Relaxed structures from a DFT study of the reaction O-H* + TaCl5 → O-TaCl4* + HCl (first ligand exchange) on hydroxylated monoclinic HfO2(-111), with 2.3 terminal OH and 2.3 bridging OH per nm²

They can include metastable forms and reference structures, such as a clean host or a free molecule. Learned potentials proposed many of the starting structures, and made any amorphous part.

A slab (Cl4H11Hf36O78Ta), relaxed in r2SCAN+rVV10 with the first 45 atoms held:
130
Lattice="11.8704 0 0 -4.9449 11.0328 0 0 0 27.5" pbc="T T F"
H 5.751 0.775 6.004
H 0.148 4.439 6
H 6.411 8.122 6.001
O 6.536 0.742 6.556
O 0.933 4.409 6.553
O 7.196 8.091 6.554
H 7.313 2.317 6.789
H 1.708 5.995 6.787
H -3.897 9.674 6.787
O 7.827 3.063 7.194
O 2.221 6.74 7.193
O -3.384 10.418 7.194
O 10.59 0.437 7.717
O 4.985 4.115 7.717
O -0.62 7.793 7.717
O 4.18 0.523 7.891
O -1.425 4.201 7.891
O 4.84 7.878 7.891
O 1.743 1.992 8.309
Hf 9.5 2.307 8.263
O 8.008 5.67 8.308
Hf 3.895 5.984 8.263
O 2.403 9.348 8.307
Hf -1.71 9.662 8.263
Hf 6.26 0.164 8.485
O 8.253 0.694 8.528
Hf 3.756 2.563 8.468
Hf 0.655 3.841 8.484
O 2.648 4.372 8.528
Hf -1.849 6.241 8.467
Hf 6.92 7.519 8.484
O -2.957 8.05 8.527
Hf 4.416 9.918 8.467
Hf 0.508 0.409 8.787
Hf 6.774 4.087 8.787
Hf 1.168 7.764 8.787
O 5.817 2.116 9.188
O 0.213 5.793 9.187
O 6.478 9.47 9.187
O -0.556 2.245 9.378
O 5.71 5.923 9.378
O 0.104 9.6 9.378
O 8.502 3.201 9.728
O 2.897 6.879 9.728
O -2.708 10.556 9.728
O 3.695 2.751 10.429
O -1.907 6.455 10.44
O 4.363 10.123 10.431
O 6.603 0.141 10.789
O 1.008 3.82 10.783
O 7.286 7.512 10.801
O 0.208 0.292 10.942
O 6.475 3.984 10.937
O 0.859 7.66 10.942
Hf 5.494 1.975 11.29
Hf -0.122 5.66 11.304
Hf 6.154 9.332 11.294
Hf -0.266 2.274 11.541
Hf 6 5.964 11.54
O 4.225 0.41 11.642
O -1.383 4.085 11.593
O 4.883 7.771 11.591
Hf 0.381 9.631 11.587
O 9.632 1.674 11.676
Hf 8.515 3.491 11.748
O 4.025 5.367 11.669
Hf 2.901 7.18 11.744
O -1.594 9.028 11.679
Hf -2.69 10.841 11.755
Hf 8.358 0.12 11.973
Hf 2.758 3.808 11.96
Hf -2.832 7.46 12.017
O 2.414 9.162 12.348
O 1.781 1.774 12.359
O 8.044 5.472 12.361
O 7.235 1.948 12.487
O 1.632 5.637 12.484
O -3.977 9.313 12.541
O 4.559 3.023 12.819
O 5.194 10.327 12.847
O -1.064 6.647 12.878
O -0.27 2.571 13.56
O 6.014 6.27 13.567
O 0.307 9.827 13.64
O 8.816 3.496 13.901
O 3.228 7.196 13.894
O 2.423 3.689 14.032
O -2.361 10.834 13.989
O -3.14 7.367 14.137
O 3.087 11.025 14.067
Hf 1.475 1.704 14.491
Hf 7.747 5.343 14.488
Hf 2.122 9.027 14.482
O 5.599 1.403 14.731
Hf 7.606 1.924 14.804
Hf 4.499 3.262 14.771
O 0.001 5.046 14.77
Hf 2.002 5.6 14.787
O 6.274 8.769 14.817
Hf -3.659 9.329 14.777
Hf 5.132 10.575 14.805
O 0.216 0.128 14.885
O 6.52 3.764 14.943
Hf -1.076 6.81 14.892
O 0.92 7.426 14.914
Hf -1.258 3.442 15.047
Hf 5.001 7.157 15.031
Hf -0.562 10.927 15.148
O 9.67 1.557 15.406
O 4.068 5.26 15.376
O 3.27 1.762 15.487
O 3.926 9.007 15.549
O -2.358 5.273 15.553
O -1.671 8.831 15.699
O 6.646 6.311 16.042
O 1.183 10.054 16.039
O 0.435 2.693 16.083
H 0.953 3.442 16.492
H 1.663 10.74 16.555
O 7.307 1.401 16.733
O 1.748 4.949 16.691
H 7.088 6.525 16.887
O -3.806 9.329 16.884
H 8.053 1.42 17.338
H 2.509 4.923 17.277
Cl -0.471 7.127 17.618
Ta -2.301 8.739 17.7
Cl -1.104 10.921 17.679
Cl 8.363 6.8 18.41
Cl -2.37 9.353 19.938

A slab (Cl4H11Hf36O78Ta), relaxed in r2SCAN+rVV10 with the first 45 atoms held:
130
Lattice="11.8704 0 0 -4.9449 11.0328 0 0 0 27.5" pbc="T T F"
H 5.751 0.775 6.004
H 0.148 4.439 6
H 6.411 8.122 6.001
O 6.536 0.742 6.556
O 0.933 4.409 6.553
O 7.196 8.091 6.554
H 7.313 2.317 6.789
H 1.708 5.995 6.787
H -3.897 9.674 6.787
O 7.827 3.063 7.194
O 2.221 6.74 7.193
O -3.384 10.418 7.194
O 10.59 0.437 7.717
O 4.985 4.115 7.717
O -0.62 7.793 7.717
O 4.18 0.523 7.891
O -1.425 4.201 7.891
O 4.84 7.878 7.891
O 1.743 1.992 8.309
Hf 9.5 2.307 8.263
O 8.008 5.67 8.308
Hf 3.895 5.984 8.263
O 2.403 9.348 8.307
Hf -1.71 9.662 8.263
Hf 6.26 0.164 8.485
O 8.253 0.694 8.528
Hf 3.756 2.563 8.468
Hf 0.655 3.841 8.484
O 2.648 4.372 8.528
Hf -1.849 6.241 8.467
Hf 6.92 7.519 8.484
O -2.957 8.05 8.527
Hf 4.416 9.918 8.467
Hf 0.508 0.409 8.787
Hf 6.774 4.087 8.787
Hf 1.168 7.764 8.787
O 5.817 2.115 9.188
O 0.213 5.793 9.187
O 6.478 9.47 9.187
O -0.555 2.245 9.378
O 5.71 5.923 9.378
O 0.105 9.6 9.378
O 8.502 3.201 9.728
O 2.897 6.879 9.728
O -2.708 10.556 9.728
O 3.708 2.79 10.428
O -1.911 6.449 10.433
O 4.367 10.12 10.442
O 6.62 0.143 10.796
O 1.01 3.839 10.777
O 7.281 7.521 10.812
O 0.2 0.288 10.947
O 6.469 3.984 10.942
O 0.861 7.661 10.943
Hf 5.494 1.979 11.294
Hf -0.11 5.653 11.28
Hf 6.155 9.336 11.3
Hf -0.267 2.283 11.537
O 4.217 0.417 11.555
O -1.385 4.081 11.59
Hf 5.993 5.97 11.578
O 4.885 7.768 11.599
Hf 0.376 9.645 11.589
O 9.633 1.654 11.692
Hf 8.514 3.466 11.741
O 4.037 5.374 11.715
O -1.601 9.036 11.684
Hf -2.691 10.87 11.738
Hf 2.901 7.188 11.754
Hf 8.351 0.103 11.997
Hf 2.764 3.809 11.972
Hf -2.845 7.475 12.003
O 1.767 1.821 12.31
O 8.037 5.448 12.339
O 2.409 9.153 12.368
O 7.228 1.947 12.505
O 1.639 5.646 12.493
O -3.973 9.317 12.578
O 4.552 2.988 12.844
O -1.072 6.644 12.826
O 5.198 10.267 12.889
O -0.274 2.561 13.559
O 6.051 6.33 13.64
O 0.356 9.946 13.612
O -2.347 10.945 13.836
O 8.813 3.497 13.906
O 3.231 7.233 13.933
O 8.025 0.006 14.078
O 2.432 3.673 14.052
O -3.222 7.302 14.102
Hf 7.798 5.323 14.431
Hf 1.493 1.711 14.461
Hf 2.066 9.073 14.513
O 0.031 5.023 14.743
O 0.237 0.128 14.833
O 5.565 1.383 14.826
Hf 7.555 1.901 14.831
Hf 4.499 3.214 14.811
Hf 2.011 5.602 14.798
Hf -1.089 6.83 14.777
Hf -3.528 9.366 14.753
Hf 5.17 10.595 14.834
Hf -1.246 3.443 15.045
O 6.528 3.779 15.005
O 0.922 7.423 14.981
Hf 4.951 7.209 15.1
O -1.506 8.786 15.153
O 6.394 8.767 15.181
Hf -0.725 10.823 15.197
O 4.112 5.263 15.315
O 9.672 1.553 15.427
O -2.325 5.296 15.54
O 3.914 9.068 15.501
O 3.239 1.747 15.566
O 0.433 2.672 16.098
O 1.032 10.04 16.136
O 6.801 6.188 16.248
O -2.6 10.401 16.44
H 0.961 3.415 16.494
H 1.556 10.779 16.544
O 7.321 1.266 16.746
O 1.762 4.974 16.708
H 1.907 0.109 16.874
H 8.114 1.243 17.288
H 2.532 4.967 17.284
Cl 4.455 7.067 17.777
Ta 6.375 5.526 17.864
Cl 4.876 3.762 18.043
Cl 8.16 4.102 18.132
Cl 7.099 6.82 19.596
